Relaxed crystal structures

V3O6(AsO4) (P-4m2), relaxed in r2SCAN+U:
{"group": "P-4m2", "cell": {"a": 6.438, "c": 4.316}, "sites": [["V", "1a", 0, 0, 0], ["V", "2g", 0, 0.5, 0.1286], ["As", "1b", 0.5, 0.5, 0], ["O", "2g", 0, 0.5, 0.7639], ["O", "4j", 0.2171, 0, 0.7725], ["O", "4k", 0.287, 0.5, 0.2279]]}
